Relaxed structures: R3m GeTe(11-20) on Fm-3m RbCl(100)

5 cells of GeTe(11-20) on 6 of RbCl(100), with [4-40-1] along [01-3]; the film is strained by +4.2% and −4.6% in the plane and +0.9% along its normal. The learned potential PET-MAD placed the film on the substrate, for up to three pairs of terminations. DFT then relaxed up to 6 Å on each side of the interface, with the rest of the substrate held and the rest of the film rigid, and the same atoms of each slab alone.

The interface (36 Cl, 55 Ge, 36 Rb and 55 Te atoms), relaxed in r2SCAN+rVV10:
182
Lattice="4.634 9.268 0 -9.268 9.268 0 0 0 56" pbc="T T F"
Cl -0.005 0.005 7.444
Rb -2.32 2.321 7.447
Cl -4.639 4.639 7.444
Cl -0.005 4.639 7.444
Rb -6.954 6.955 7.447
Rb -2.32 6.955 7.447
Rb 2.314 6.955 7.447
Cl -4.639 9.273 7.444
Cl -0.005 9.273 7.444
Rb -6.954 11.589 7.447
Rb -2.32 11.589 7.447
Cl -4.639 13.907 7.444
Cl -2.314 2.325 10.694
Rb -4.626 4.642 10.704
Rb 0.008 4.642 10.704
Cl -6.948 6.958 10.694
Cl -2.314 6.959 10.694
Cl 2.32 6.959 10.694
Rb -9.26 9.276 10.704
Rb -4.626 9.276 10.704
Rb 0.008 9.276 10.704
Cl -6.948 11.593 10.694
Cl -2.314 11.592 10.694
Rb -4.626 13.91 10.704
Cl 0 0 13.989
Rb -2.317 2.317 13.989
Cl -4.634 4.634 13.989
Cl 0 4.634 13.989
Rb -6.951 6.951 13.989
Rb -2.317 6.951 13.989
Rb 2.317 6.951 13.989
Cl -4.634 9.268 13.989
Cl 0 9.268 13.989
Rb -6.951 11.585 13.989
Rb -2.317 11.585 13.989
Cl -4.634 13.902 13.989
Rb 0 0 17.266
Cl -2.317 2.317 17.266
Rb -4.634 4.634 17.266
Rb 0 4.634 17.266
Cl -6.951 6.951 17.266
Cl -2.317 6.951 17.266
Cl 2.317 6.951 17.266
Rb -4.634 9.268 17.266
Rb 0 9.268 17.266
Cl -6.951 11.585 17.266
Cl -2.317 11.585 17.266
Rb -4.634 13.902 17.266
Rb 2.302 6.96 20.536
Cl -4.648 9.264 20.5
Cl -0.04 9.258 20.528
Rb 2.326 11.547 20.529
Rb -2.33 11.605 20.516
Rb -2.307 16.173 20.541
Cl -4.607 4.609 20.591
Cl -0.016 4.631 20.584
Rb -2.334 6.935 20.607
Cl -9.236 9.243 20.561
Rb -6.97 11.589 20.604
Cl -4.668 13.899 20.571
Rb -4.652 9.284 23.693
Cl 2.349 11.463 23.742
Cl -2.402 11.619 23.727
Cl -6.854 6.872 23.782
Cl 2.271 6.985 23.763
Rb -0.05 9.283 23.76
Rb -4.591 18.436 23.835
Rb -0.049 4.631 23.873
Rb 0.029 13.79 23.911
Rb -4.671 13.954 23.853
Cl -2.356 6.955 24.026
Cl -6.991 11.591 24.011
Te 1.726 5.256 27.248
Te -1.986 3.458 27.273
Te -4.766 8.987 27.302
Te -1.037 10.833 27.259
Te -3.859 16.387 27.251
Ge -0.805 1.031 27.413
Ge -3.548 6.572 27.387
Ge 0.168 8.404 27.447
Ge -6.339 12.099 27.378
Ge -2.618 13.975 27.424
Ge -0.239 4.582 29.135
Ge -6.762 8.286 29.137
Ge -3.009 10.166 29.141
Ge 0.678 12.009 29.142
Ge -5.796 15.703 29.123
Te -5.257 5.32 29.284
Te -1.544 7.162 29.265
Te 2.174 9.026 29.283
Te -8.053 10.869 29.257
Te -4.312 12.737 29.275
Te -1.981 3.425 31.542
Te -4.768 8.986 31.532
Te -1.053 10.84 31.541
Te -3.845 16.399 31.535
Ge -0.768 1.015 31.645
Te 1.723 5.277 31.553
Ge -3.561 6.573 31.65
Ge -2.63 13.983 31.627
Ge 0.153 8.425 31.65
Ge -6.333 12.138 31.655
Ge -0.268 4.635 33.535
Ge -6.755 8.342 33.535
Ge -3.048 10.196 33.535
Ge 0.659 12.05 33.535
Ge -5.829 15.757 33.535
Te -5.24 5.3 33.651
Te -1.533 7.153 33.651
Te 2.175 9.007 33.651
Te -8.02 10.861 33.651
Te -4.313 12.714 33.651
Ge -0.731 0.928 35.642
Ge -3.512 6.489 35.642
Ge 0.196 8.342 35.642
Ge -6.292 12.05 35.642
Ge -2.585 13.903 35.642
Te -1.996 3.446 35.758
Te 1.711 5.3 35.758
Te -4.776 9.007 35.758
Te -1.069 10.861 35.758
Te -3.85 16.421 35.758
Ge -0.268 4.635 37.749
Ge -6.755 8.342 37.749
Ge -3.048 10.196 37.749
Ge 0.659 12.05 37.749
Ge -5.829 15.757 37.749
Te -5.24 5.3 37.865
Te -1.533 7.153 37.865
Te 2.175 9.007 37.865
Te -8.02 10.861 37.865
Te -4.313 12.714 37.865
Ge -0.731 0.928 39.857
Ge -3.512 6.489 39.857
Ge 0.196 8.342 39.857
Ge -6.292 12.05 39.857
Ge -2.585 13.903 39.857
Te -1.996 3.446 39.972
Te 1.711 5.3 39.972
Te -4.776 9.007 39.972
Te -1.069 10.861 39.972
Te -3.85 16.421 39.972
Ge -0.268 4.635 41.964
Ge -6.755 8.342 41.964
Ge -3.048 10.196 41.964
Ge 0.659 12.05 41.964
Ge -5.829 15.757 41.964
Te -5.24 5.3 42.08
Te -1.533 7.153 42.08
Te 2.175 9.007 42.08
Te -8.02 10.861 42.08
Te -4.313 12.714 42.08
Ge -0.766 0.988 44.004
Ge -3.547 6.548 44.004
Ge 0.161 8.402 44.004
Ge -6.327 12.109 44.004
Ge -2.62 13.963 44.004
Te -1.98 3.413 44.063
Te 1.727 5.266 44.063
Te -4.761 8.973 44.063
Te -1.053 10.827 44.063
Te -3.834 16.388 44.063
Te -5.212 5.25 46.455
Te -1.505 7.104 46.455
Te 2.202 8.957 46.455
Te -7.992 10.811 46.455
Te -4.285 12.665 46.455
Ge -0.217 4.527 46.557
Ge -6.705 8.235 46.557
Ge -2.998 10.088 46.557
Ge 0.709 11.942 46.557
Ge -5.778 15.649 46.557
Ge -0.721 0.9 48.29
Ge -3.501 6.46 48.29
Ge 0.206 8.314 48.29
Ge -6.282 12.021 48.29
Ge -2.574 13.875 48.29
Te -1.953 3.357 48.458
Te 1.754 5.211 48.458
Te -4.734 8.918 48.458
Te -1.027 10.772 48.458
Te -3.807 16.332 48.458

The strained slab of R3m GeTe(11-20) alone (55 Ge and 55 Te atoms), relaxed in r2SCAN+rVV10:
110
Lattice="4.634 9.268 0 -9.268 9.268 0 0 0 34.56" pbc="T T F"
Te -1.97 3.389 6.711
Te 1.738 5.241 6.711
Te -4.753 8.949 6.71
Te -1.045 10.803 6.712
Te -3.825 16.364 6.709
Ge -0.762 0.972 6.914
Ge -3.544 6.532 6.914
Ge 0.164 8.386 6.916
Ge -6.322 12.092 6.913
Ge -2.617 13.947 6.913
Ge -0.229 4.551 8.581
Ge -6.718 8.257 8.581
Ge -3.012 10.11 8.581
Ge 0.698 11.965 8.581
Ge -5.79 15.672 8.581
Te -5.239 5.282 8.764
Te -1.532 7.135 8.765
Te 2.177 8.99 8.764
Te -8.018 10.843 8.764
Te -4.312 12.697 8.764
Te -1.966 3.379 11.019
Te 1.742 5.233 11.019
Te -4.746 8.94 11.019
Te -1.039 10.793 11.018
Te -3.819 16.354 11.019
Ge -0.756 0.97 11.134
Ge -3.537 6.53 11.134
Ge 0.171 8.384 11.134
Ge -6.317 12.092 11.134
Ge -2.61 13.945 11.134
Ge -0.246 4.583 13.021
Ge -6.733 8.291 13.021
Ge -3.026 10.144 13.021
Ge 0.681 11.998 13.021
Ge -5.807 15.705 13.021
Te -5.218 5.248 13.137
Te -1.51 7.102 13.137
Te 2.197 8.955 13.137
Te -7.998 10.809 13.137
Te -4.291 12.662 13.137
Ge -0.709 0.876 15.128
Ge -3.49 6.437 15.128
Ge 0.218 8.291 15.128
Ge -6.27 11.998 15.128
Ge -2.563 13.851 15.128
Te -1.974 3.394 15.244
Te 1.733 5.248 15.244
Te -4.754 8.955 15.244
Te -1.047 10.809 15.244
Te -3.828 16.369 15.244
Ge -0.246 4.583 17.236
Ge -6.733 8.291 17.236
Ge -3.026 10.144 17.236
Ge 0.681 11.998 17.236
Ge -5.807 15.705 17.236
Te -5.218 5.248 17.351
Te -1.51 7.102 17.351
Te 2.197 8.955 17.351
Te -7.998 10.809 17.351
Te -4.291 12.662 17.351
Ge -0.709 0.876 19.343
Ge -3.49 6.437 19.343
Ge 0.218 8.291 19.343
Ge -6.27 11.998 19.343
Ge -2.563 13.851 19.343
Te -1.974 3.394 19.459
Te 1.733 5.248 19.459
Te -4.754 8.955 19.459
Te -1.047 10.809 19.459
Te -3.828 16.369 19.459
Ge -0.246 4.583 21.45
Ge -6.733 8.291 21.45
Ge -3.026 10.144 21.45
Ge 0.681 11.998 21.45
Ge -5.807 15.705 21.45
Te -5.218 5.248 21.566
Te -1.51 7.102 21.566
Te 2.197 8.955 21.566
Te -7.998 10.809 21.566
Te -4.291 12.662 21.566
Ge -0.744 0.936 23.49
Te -1.958 3.361 23.549
Te 1.749 5.215 23.549
Ge -3.524 6.497 23.49
Ge 0.183 8.35 23.49
Te -4.739 8.922 23.549
Te -1.031 10.775 23.549
Ge -6.305 12.057 23.49
Ge -2.598 13.911 23.49
Te -3.812 16.336 23.549
Te -5.19 5.198 25.941
Te -1.483 7.052 25.941
Te 2.224 8.905 25.941
Te -7.97 10.759 25.941
Te -4.263 12.613 25.941
Ge -0.195 4.476 26.044
Ge -6.683 8.183 26.044
Ge -2.976 10.036 26.044
Ge 0.732 11.89 26.044
Ge -5.756 15.597 26.044
Ge -0.699 0.848 27.776
Ge -3.479 6.409 27.776
Ge 0.228 8.262 27.776
Ge -6.259 11.969 27.776
Ge -2.552 13.823 27.776
Te -1.931 3.305 27.944
Te 1.776 5.159 27.944
Te -4.712 8.866 27.944
Te -1.005 10.72 27.944
Te -3.785 16.281 27.944
